Relaxed structures from a DFT study of Ru(acac)(CO)2 adsorbed on Ru(0001)

They can include metastable forms and reference structures, such as a clean host or a free molecule. Learned potentials proposed many of the starting structures, and made any amorphous part.

A slab (C7H7O4Ru101), relaxed in rev-vdW-DF2 with the first 50 atoms held:
119
Lattice="13.5531 0 0 -6.7765 11.7373 0 0 0 27.5" pbc="T T F"
Ru 0 1.565 6
Ru 2.711 1.565 6
Ru 5.421 1.565 6
Ru 8.132 1.565 6
Ru 10.842 1.565 6
Ru -1.355 3.912 6
Ru 1.355 3.912 6
Ru 4.066 3.912 6
Ru 6.777 3.912 6
Ru 9.487 3.912 6
Ru -2.711 6.26 6
Ru 0 6.26 6
Ru 2.711 6.26 6
Ru 5.421 6.26 6
Ru 8.132 6.26 6
Ru -4.066 8.607 6
Ru -1.355 8.607 6
Ru 1.355 8.607 6
Ru 4.066 8.607 6
Ru 6.776 8.607 6
Ru -5.421 10.955 6
Ru -2.711 10.955 6
Ru 0 10.955 6
Ru 2.711 10.955 6
Ru 5.421 10.955 6
Ru 1.355 0.782 8.138
Ru 4.066 0.782 8.138
Ru 6.777 0.782 8.138
Ru 9.487 0.782 8.138
Ru 12.198 0.782 8.138
Ru 0 3.13 8.138
Ru 2.711 3.13 8.138
Ru 5.421 3.13 8.138
Ru 8.132 3.13 8.138
Ru 10.843 3.13 8.138
Ru -1.355 5.477 8.138
Ru 1.355 5.477 8.138
Ru 4.066 5.477 8.138
Ru 6.777 5.477 8.138
Ru 9.487 5.477 8.138
Ru -2.711 7.825 8.138
Ru 0 7.825 8.138
Ru 2.711 7.825 8.138
Ru 5.421 7.825 8.138
Ru 8.132 7.825 8.138
Ru -4.066 10.172 8.138
Ru -1.355 10.172 8.138
Ru 1.355 10.172 8.138
Ru 4.066 10.172 8.138
Ru 6.777 10.172 8.138
Ru 5.423 10.959 10.244
Ru -0.013 1.56 10.287
Ru 2.717 1.558 10.28
Ru 5.422 1.569 10.275
Ru 8.129 1.568 10.277
Ru 10.854 1.563 10.282
Ru -1.357 3.912 10.272
Ru 1.351 3.91 10.28
Ru 4.065 3.912 10.29
Ru 6.777 3.909 10.276
Ru 9.491 3.911 10.284
Ru -2.708 6.263 10.275
Ru -0.002 6.26 10.275
Ru 2.704 6.262 10.266
Ru 5.416 6.26 10.273
Ru 8.136 6.251 10.267
Ru -4.06 8.609 10.275
Ru -1.359 8.607 10.276
Ru 1.355 8.601 10.269
Ru 4.064 8.606 10.273
Ru 6.793 8.593 10.258
Ru -5.401 10.957 10.251
Ru -2.717 10.951 10.271
Ru -0.007 10.956 10.28
Ru 2.71 10.957 10.27
Ru 4.096 0.799 12.341
Ru 6.781 0.778 12.339
Ru 9.44 0.813 12.335
Ru 2.703 3.123 12.343
Ru 5.415 3.128 12.342
Ru 8.133 3.129 12.339
Ru 0.01 3.151 12.342
Ru 10.831 3.153 12.345
Ru 4.079 5.45 12.341
Ru -1.361 5.481 12.343
Ru 1.341 5.473 12.337
Ru 6.805 5.46 12.334
Ru 9.494 5.478 12.339
Ru -2.712 7.838 12.345
Ru -0.012 7.819 12.338
Ru 8.148 7.782 12.325
Ru 6.757 10.134 12.319
Ru -1.368 10.172 12.339
Ru 1.311 10.203 12.323
Ru 1.365 0.858 12.391
Ru 5.446 7.754 12.385
Ru 2.694 7.865 12.393
Ru -4.051 10.155 12.439
Ru 4.024 10.165 12.38
Ru 12.163 0.797 12.493
C -5.456 10.952 13.68
C 4.516 7.471 14.43
C 3.359 8.412 14.42
O 3.699 9.798 14.373
C 11.894 0.819 14.491
Ru 5.607 10.571 14.479
H 4.187 6.425 14.59
O -5.908 11.104 14.848
C 5.744 7.731 15.138
H 6.31 5.638 15.18
H 1.446 8.848 15.337
O 11.612 1.471 15.44
H 1.956 7.145 15.472
C 2.31 8.185 15.491
O 6.136 8.903 15.493
H 7.631 6.791 15.58
C 6.556 6.588 15.678
H 2.741 8.395 16.487
H 6.329 6.489 16.754

A slab (C7H7O4Ru101), relaxed in rev-vdW-DF2 with the first 50 atoms held:
119
Lattice="13.5531 0 0 -6.7765 11.7373 0 0 0 27.5" pbc="T T F"
Ru 0 1.565 6
Ru 2.711 1.565 6
Ru 5.421 1.565 6
Ru 8.132 1.565 6
Ru 10.842 1.565 6
Ru -1.355 3.912 6
Ru 1.355 3.912 6
Ru 4.066 3.912 6
Ru 6.777 3.912 6
Ru 9.487 3.912 6
Ru -2.711 6.26 6
Ru 0 6.26 6
Ru 2.711 6.26 6
Ru 5.421 6.26 6
Ru 8.132 6.26 6
Ru -4.066 8.607 6
Ru -1.355 8.607 6
Ru 1.355 8.607 6
Ru 4.066 8.607 6
Ru 6.776 8.607 6
Ru -5.421 10.955 6
Ru -2.711 10.955 6
Ru 0 10.955 6
Ru 2.711 10.955 6
Ru 5.421 10.955 6
Ru 1.355 0.782 8.138
Ru 4.066 0.782 8.138
Ru 6.777 0.782 8.138
Ru 9.487 0.782 8.138
Ru 12.198 0.782 8.138
Ru 0 3.13 8.138
Ru 2.711 3.13 8.138
Ru 5.421 3.13 8.138
Ru 8.132 3.13 8.138
Ru 10.843 3.13 8.138
Ru -1.355 5.477 8.138
Ru 1.355 5.477 8.138
Ru 4.066 5.477 8.138
Ru 6.777 5.477 8.138
Ru 9.487 5.477 8.138
Ru -2.711 7.825 8.138
Ru 0 7.825 8.138
Ru 2.711 7.825 8.138
Ru 5.421 7.825 8.138
Ru 8.132 7.825 8.138
Ru -4.066 10.172 8.138
Ru -1.355 10.172 8.138
Ru 1.355 10.172 8.138
Ru 4.066 10.172 8.138
Ru 6.777 10.172 8.138
Ru -2.714 6.236 10.232
Ru -1.353 8.607 10.213
Ru 0.002 1.567 10.277
Ru 2.708 1.574 10.283
Ru 5.417 1.565 10.27
Ru 8.13 1.57 10.28
Ru 10.843 1.565 10.276
Ru -1.35 3.908 10.278
Ru 1.356 3.92 10.286
Ru 4.065 3.917 10.274
Ru 6.775 3.922 10.279
Ru 9.486 3.91 10.278
Ru 0.009 6.275 10.288
Ru 2.705 6.261 10.273
Ru 5.426 6.266 10.272
Ru 8.126 6.265 10.263
Ru -4.095 8.614 10.265
Ru 1.335 8.603 10.288
Ru 4.064 8.606 10.284
Ru 6.778 8.605 10.29
Ru 0.001 10.948 10.269
Ru -5.423 10.965 10.283
Ru -2.712 10.965 10.289
Ru 2.712 10.955 10.282
Ru 5.42 10.957 10.288
Ru -2.695 7.809 12.224
Ru 1.361 0.813 12.34
Ru 4.053 0.833 12.34
Ru 6.804 0.814 12.33
Ru 9.487 0.787 12.34
Ru 12.195 0.796 12.337
Ru 0.002 3.13 12.344
Ru 2.711 3.143 12.344
Ru 5.425 3.139 12.338
Ru 8.135 3.138 12.339
Ru 10.844 3.139 12.339
Ru -1.362 5.438 12.33
Ru 1.364 5.473 12.349
Ru 4.071 5.481 12.341
Ru 6.763 5.467 12.336
Ru 9.503 5.46 12.319
Ru 2.73 7.829 12.344
Ru 5.387 7.812 12.338
Ru 1.398 10.189 12.343
Ru 4.055 10.172 12.338
Ru -4.044 10.178 12.372
Ru -1.329 10.247 12.436
Ru 6.752 10.194 12.352
Ru -0.028 7.826 12.494
Ru 8.155 7.81 12.483
Ru -1.933 8.565 14.402
C -1.161 10.483 14.389
H 7.15 10.61 14.439
O -3.863 9.569 14.492
C -0.15 7.713 14.624
C -5.03 8.884 14.556
C 8.462 7.455 14.72
H 7.469 7.074 14.979
C 7.367 9.707 15.073
H 6.453 9.114 15.195
C 9.523 6.634 15.265
H 8.234 4.899 15.443
O -2.82 6.996 15.415
O -0.901 11.116 15.356
O 0.568 7.314 15.471
H 9.973 4.6 15.786
C 9.148 5.316 15.886
H 7.654 10.147 16.046
H 8.973 5.481 16.964

A slab (C7H7O4Ru101), relaxed in rev-vdW-DF2 with the first 50 atoms held:
119
Lattice="13.5531 0 0 -6.7765 11.7373 0 0 0 27.5" pbc="T T F"
Ru 0 1.565 6
Ru 2.711 1.565 6
Ru 5.421 1.565 6
Ru 8.132 1.565 6
Ru 10.842 1.565 6
Ru -1.355 3.912 6
Ru 1.355 3.912 6
Ru 4.066 3.912 6
Ru 6.777 3.912 6
Ru 9.487 3.912 6
Ru -2.711 6.26 6
Ru 0 6.26 6
Ru 2.711 6.26 6
Ru 5.421 6.26 6
Ru 8.132 6.26 6
Ru -4.066 8.607 6
Ru -1.355 8.607 6
Ru 1.355 8.607 6
Ru 4.066 8.607 6
Ru 6.776 8.607 6
Ru -5.421 10.955 6
Ru -2.711 10.955 6
Ru 0 10.955 6
Ru 2.711 10.955 6
Ru 5.421 10.955 6
Ru 1.355 0.782 8.138
Ru 4.066 0.782 8.138
Ru 6.777 0.782 8.138
Ru 9.487 0.782 8.138
Ru 12.198 0.782 8.138
Ru 0 3.13 8.138
Ru 2.711 3.13 8.138
Ru 5.421 3.13 8.138
Ru 8.132 3.13 8.138
Ru 10.843 3.13 8.138
Ru -1.355 5.477 8.138
Ru 1.355 5.477 8.138
Ru 4.066 5.477 8.138
Ru 6.777 5.477 8.138
Ru 9.487 5.477 8.138
Ru -2.711 7.825 8.138
Ru 0 7.825 8.138
Ru 2.711 7.825 8.138
Ru 5.421 7.825 8.138
Ru 8.132 7.825 8.138
Ru -4.066 10.172 8.138
Ru -1.355 10.172 8.138
Ru 1.355 10.172 8.138
Ru 4.066 10.172 8.138
Ru 6.777 10.172 8.138
Ru 10.831 1.561 10.223
Ru -0.013 1.564 10.275
Ru 2.71 1.562 10.284
Ru 5.418 1.566 10.276
Ru 8.124 1.569 10.263
Ru -1.362 3.903 10.275
Ru 1.354 3.913 10.28
Ru 4.065 3.913 10.275
Ru 6.772 3.917 10.282
Ru 9.49 3.917 10.281
Ru -2.714 6.26 10.27
Ru -0.003 6.262 10.284
Ru 2.71 6.26 10.275
Ru 5.42 6.261 10.277
Ru 8.131 6.265 10.285
Ru -4.064 8.61 10.277
Ru -1.356 8.611 10.277
Ru 1.353 8.606 10.277
Ru 4.067 8.604 10.281
Ru 6.779 8.607 10.285
Ru -5.424 10.954 10.27
Ru -2.709 10.954 10.277
Ru -0.005 10.954 10.269
Ru 2.71 10.95 10.262
Ru 5.425 10.958 10.282
Ru 1.385 0.787 12.336
Ru 4.073 0.785 12.343
Ru 6.779 0.778 12.334
Ru 9.477 0.778 12.32
Ru 2.711 3.128 12.341
Ru 5.423 3.127 12.342
Ru 8.092 3.146 12.341
Ru 0.042 3.154 12.338
Ru -1.336 5.5 12.336
Ru 1.354 5.48 12.341
Ru 4.067 5.477 12.34
Ru 6.778 5.478 12.345
Ru 9.473 5.5 12.341
Ru -2.708 7.828 12.342
Ru 0.004 7.831 12.342
Ru 2.708 7.828 12.341
Ru 5.422 7.827 12.345
Ru 8.134 7.825 12.344
Ru 4.058 10.134 12.342
Ru -4.063 10.174 12.342
Ru -1.353 10.173 12.345
Ru 1.353 10.179 12.332
Ru 6.791 10.15 12.341
Ru 12.226 0.76 12.455
Ru 10.838 3.165 12.451
C 11.023 3.37 14.448
C 12.476 0.796 14.455
Ru 10.527 1.395 14.48
O -0.306 0.606 15.333
O -2.283 4.131 15.32
O 8.823 2.077 15.383
H 6.167 2.451 15.379
H 2.285 8.875 15.37
O 3.443 11.329 15.394
C 7.905 1.358 15.934
C 2.347 10.922 15.938
C 1.217 11.718 16.176
C 6.667 2.119 16.306
C 2.34 9.467 16.302
H 0.357 11.236 16.639
H 3.286 9.201 16.795
H 5.965 1.514 16.891
H 6.942 3.025 16.864
H 1.49 9.2 16.94

A slab (C7H7O4Ru101), relaxed in rev-vdW-DF2 with the first 50 atoms held:
119
Lattice="13.5531 0 0 -6.7765 11.7373 0 0 0 27.5" pbc="T T F"
Ru 0 1.565 6
Ru 2.711 1.565 6
Ru 5.421 1.565 6
Ru 8.132 1.565 6
Ru 10.842 1.565 6
Ru -1.355 3.912 6
Ru 1.355 3.912 6
Ru 4.066 3.912 6
Ru 6.777 3.912 6
Ru 9.487 3.912 6
Ru -2.711 6.26 6
Ru 0 6.26 6
Ru 2.711 6.26 6
Ru 5.421 6.26 6
Ru 8.132 6.26 6
Ru -4.066 8.607 6
Ru -1.355 8.607 6
Ru 1.355 8.607 6
Ru 4.066 8.607 6
Ru 6.776 8.607 6
Ru -5.421 10.955 6
Ru -2.711 10.955 6
Ru 0 10.955 6
Ru 2.711 10.955 6
Ru 5.421 10.955 6
Ru 1.355 0.782 8.138
Ru 4.066 0.782 8.138
Ru 6.777 0.782 8.138
Ru 9.487 0.782 8.138
Ru 12.198 0.782 8.138
Ru 0 3.13 8.138
Ru 2.711 3.13 8.138
Ru 5.421 3.13 8.138
Ru 8.132 3.13 8.138
Ru 10.843 3.13 8.138
Ru -1.355 5.477 8.138
Ru 1.355 5.477 8.138
Ru 4.066 5.477 8.138
Ru 6.777 5.477 8.138
Ru 9.487 5.477 8.138
Ru -2.711 7.825 8.138
Ru 0 7.825 8.138
Ru 2.711 7.825 8.138
Ru 5.421 7.825 8.138
Ru 8.132 7.825 8.138
Ru -4.066 10.172 8.138
Ru -1.355 10.172 8.138
Ru 1.355 10.172 8.138
Ru 4.066 10.172 8.138
Ru 6.777 10.172 8.138
Ru 0.005 1.566 10.281
Ru 2.708 1.56 10.276
Ru 5.407 1.574 10.259
Ru 8.122 1.569 10.283
Ru 10.846 1.572 10.276
Ru -1.363 3.909 10.27
Ru 1.35 3.917 10.277
Ru 4.069 3.917 10.277
Ru 6.777 3.911 10.272
Ru 9.484 3.913 10.276
Ru -2.716 6.263 10.273
Ru -0.001 6.267 10.269
Ru 2.713 6.26 10.279
Ru 5.42 6.265 10.272
Ru 8.134 6.26 10.271
Ru -4.065 8.605 10.272
Ru -1.359 8.611 10.278
Ru 1.354 8.597 10.273
Ru 4.063 8.612 10.292
Ru 6.773 8.609 10.271
Ru -5.424 10.953 10.273
Ru -2.711 10.956 10.273
Ru -0.01 10.966 10.278
Ru 2.71 10.955 10.274
Ru 5.419 10.954 10.286
Ru 1.386 0.776 12.334
Ru 4.052 0.787 12.331
Ru 9.484 0.825 12.341
Ru 2.712 3.129 12.337
Ru 5.415 3.136 12.33
Ru 0.011 3.155 12.33
Ru 8.129 3.164 12.334
Ru 10.841 3.175 12.328
Ru 4.091 5.447 12.333
Ru -1.352 5.471 12.34
Ru 1.337 5.45 12.329
Ru 6.778 5.483 12.339
Ru 9.488 5.48 12.341
Ru -2.713 7.821 12.342
Ru -0.047 7.795 12.324
Ru 5.476 7.797 12.332
Ru 8.131 7.824 12.339
Ru 1.304 10.137 12.328
Ru 6.826 10.145 12.332
Ru -4.072 10.167 12.34
Ru -1.384 10.166 12.335
Ru 6.763 0.792 12.367
Ru 12.245 0.806 12.376
Ru 2.716 7.778 12.423
Ru 4.1 10.165 12.403
H 2.431 7.083 14.14
H 12.388 1.341 14.268
O 1.457 9.894 14.446
O 9.652 0.648 14.469
C 2.69 9.354 14.478
C 3.949 11.579 14.524
C 3.883 10.152 14.599
Ru 7.596 0.16 14.802
C 2.73 7.928 14.91
C 11.976 0.533 14.975
H 4.76 9.649 15.013
H 6.011 11.576 15.215
H 3.707 7.628 15.303
C -0.873 11.399 15.347
C 7.145 1.863 15.352
H 1.929 7.752 15.646
H 11.734 1.167 15.846
O 6.862 2.903 15.782
O -1.905 11.102 15.789
